Relaxed structures: F-43m AlSb(110) on P42/mnm NiF2(110)

3 cells of AlSb(110) on 4 of NiF2(110), with [001] along [001]; the film is strained by −0.1% and −0.8% in the plane and +0.4% along its normal. The learned potential PET-MAD placed the film on the substrate, for up to three pairs of terminations. DFT then relaxed up to 6 Å on each side of the interface, with the rest of the substrate held and the rest of the film rigid, and the same atoms of each slab alone.

The strained slab of F-43m AlSb(110) alone (33 Al and 33 Sb atoms), relaxed in r2SCAN+rVV10:
66
Lattice="6.1155 0 0 0 13.0629 0 0 0 35.84" pbc="T T F"
Sb 2.051 2.175 6.729
Sb 2.05 6.529 6.728
Sb 2.05 10.883 6.729
Al 0.801 4.352 7.531
Al 0.8 8.706 7.531
Al 0.8 13.061 7.531
Al 3.344 2.175 9.069
Al 3.344 6.531 9.068
Al 3.344 10.885 9.069
Sb 4.887 4.353 9.21
Sb 4.888 8.707 9.21
Sb 4.888 13.062 9.209
Sb 1.875 2.17 11.333
Sb 1.877 6.523 11.331
Sb 1.875 10.876 11.333
Al 0.335 4.347 11.377
Al 0.336 8.699 11.377
Al 0.336 13.054 11.377
Al 3.374 2.16 13.541
Sb 4.907 4.336 13.541
Al 3.374 6.514 13.541
Sb 4.907 8.691 13.541
Al 3.374 10.868 13.541
Sb 4.907 13.045 13.541
Sb 1.849 2.159 15.73
Al 0.317 4.337 15.73
Sb 1.849 6.513 15.73
Al 0.317 8.691 15.73
Sb 1.849 10.868 15.73
Al 0.317 13.045 15.73
Al 3.374 2.16 17.92
Sb 4.907 4.336 17.92
Al 3.374 6.514 17.92
Sb 4.907 8.691 17.92
Al 3.374 10.868 17.92
Sb 4.907 13.045 17.92
Sb 1.849 2.159 20.109
Al 0.317 4.337 20.109
Sb 1.849 6.513 20.109
Al 0.317 8.691 20.109
Sb 1.849 10.868 20.109
Al 0.317 13.045 20.109
Al 3.374 2.16 22.298
Sb 4.907 4.336 22.298
Al 3.374 6.514 22.298
Sb 4.907 8.691 22.298
Al 3.374 10.868 22.298
Sb 4.907 13.045 22.298
Sb 1.876 2.169 24.509
Al 0.335 4.346 24.463
Sb 1.876 6.523 24.509
Al 0.335 8.7 24.463
Sb 1.876 10.878 24.509
Al 0.335 13.055 24.463
Sb 4.887 4.353 26.63
Sb 4.887 8.707 26.63
Sb 4.887 13.061 26.63
Al 3.344 2.176 26.772
Al 3.344 6.531 26.772
Al 3.344 10.885 26.772
Al 0.798 4.352 28.308
Al 0.798 8.707 28.308
Al 0.798 13.061 28.308
Sb 2.048 2.175 29.112
Sb 2.048 6.529 29.112
Sb 2.048 10.883 29.112
